Relaxed structures: InAs/In0.125Al0.5625Ga0.3125As0.3125Sb0.6875 on InP(001)

Each layer is strained to the substrate's lattice, and an alloy is one quasirandom cell.

Bulk In0.125Al0.5625Ga0.3125As0.3125Sb0.6875, strained in its (001) plane (9 Al, 5 As, 5 Ga, 2 In and 11 Sb atoms), relaxed in r2SCAN+rVV10:
32
Lattice="8.3226 0 0 0 8.3226 0 0 0 12.3714" pbc="T T T"
In 0.109 0.089 0.716
Ga 0.106 4.092 0.736
Al 4.005 0.012 0.843
Al 4.025 4.156 0.858
Sb 6.277 4.195 2.221
As 2.027 4.125 2.318
Sb 6.179 8.28 2.315
As 2.115 0.034 2.408
Al 2.062 6.228 3.692
Al 2.001 2.094 3.801
Al 6.252 6.2 3.887
In 6.343 2.117 4.01
Sb 0.056 6.225 5.403
Sb 4.102 6.198 5.401
As 0.169 2.099 5.473
Sb 4.028 2.112 5.469
Ga 0.048 0.08 6.882
Al 0.125 4.07 6.963
Al 4.153 8.318 6.977
Al 4.032 4.153 7.078
Sb 2.056 0.024 8.529
Sb 6.297 0.046 8.522
As 2.047 4.119 8.503
Sb 6.263 4.135 8.498
Al 2.08 6.114 9.908
Ga 2.015 2.179 10.035
Ga 6.24 6.235 10.06
Ga 6.331 2.114 10.164
As 0.061 2.197 11.538
Sb 0.057 6.149 11.525
Sb 4.117 2.096 11.613
Sb 4.093 6.233 11.599

A superlattice of the two layers (14 Al, 32 As, 6 Ga, 28 In and 16 Sb atoms), relaxed in r2SCAN:
96
Lattice="8.3226 0 0 0 8.3226 0 0 0 37.4815" pbc="T T T"
In 0.057 4.104 0.745
In 0.061 0.052 0.751
In 4.133 8.274 0.831
In 4.133 4.2 0.879
As 6.278 0.007 2.322
As 6.29 4.149 2.337
As 2.054 4.169 2.429
As 2.071 8.308 2.416
In 6.247 2.074 3.934
In 6.279 6.243 3.913
In 2.087 2.074 3.978
In 2.058 6.242 3.999
As 4.178 2.079 5.532
As 8.315 2.078 5.533
As 4.19 6.24 5.505
As 8.305 6.241 5.56
In 8.318 0.006 7.117
In 4.167 4.168 7.103
In 8.318 4.152 7.118
In 4.167 8.313 7.1
As 6.24 -0.001 8.684
As 2.083 4.161 8.689
As 6.239 4.16 8.691
As 2.082 8.321 8.682
In 2.073 2.076 10.268
In 6.24 2.076 10.257
In 2.07 6.245 10.27
In 6.243 6.245 10.258
As 4.166 2.066 11.829
As 4.164 6.258 11.829
As 8.308 2.077 11.851
As 8.308 6.244 11.853
In 4.176 0.001 13.427
In 8.29 0 13.44
In 4.173 4.161 13.373
In 8.291 4.16 13.43
As 2.099 4.156 14.933
As 2.077 0.006 14.972
As 6.201 4.167 15.012
As 6.225 8.32 15.061
In 2.09 2.097 16.523
In 2.106 6.226 16.503
In 6.199 2.104 16.621
In 6.19 6.221 16.636
As 0.028 2.18 18.112
As 0.048 6.145 18.082
As 4.094 2.078 18.214
As 4.078 6.248 18.231
Ga 0.107 4.177 19.537
Al 4.023 0.015 19.582
Al 4.016 4.151 19.561
In 0.076 8.311 19.551
Sb 6.248 4.225 20.973
As 2.054 4.148 21.076
Sb 6.143 8.268 21.122
As 2.14 0.026 21.161
Al 2.007 2.099 22.539
Al 2.092 6.235 22.461
Al 6.22 6.191 22.678
In 6.349 2.142 22.758
Sb 0.06 6.225 24.144
As 0.177 2.106 24.215
Sb 4.03 2.12 24.217
Sb 4.093 6.201 24.202
Ga 0.05 0.082 25.625
Al 4.154 0.015 25.741
Al 0.129 4.075 25.708
Al 4.028 4.144 25.847
Sb 6.268 4.136 27.247
Sb 2.052 0.028 27.284
Sb 6.304 0.053 27.272
As 2.041 4.119 27.258
Al 2.08 6.114 28.66
Ga 2.013 2.182 28.789
Ga 6.245 6.239 28.806
Ga 6.338 2.118 28.915
As 0.064 2.2 30.289
Sb 0.058 6.145 30.279
Sb 4.098 6.228 30.346
Sb 4.119 2.099 30.356
In 0.12 0.093 31.832
Al 3.998 0.013 31.949
Ga 0.102 4.088 31.865
Al 4.035 4.152 31.98
As 2.036 4.119 33.435
Sb 6.278 4.17 33.36
Sb 6.177 8.289 33.401
As 2.123 0.038 33.528
Al 2.072 6.221 34.8
Al 2.019 2.097 34.936
Al 6.257 6.219 34.969
In 6.346 2.081 35.153
Sb 0.051 6.242 36.475
Sb 4.121 6.211 36.462
As 0.185 2.075 36.578
Sb 4.034 2.099 36.615
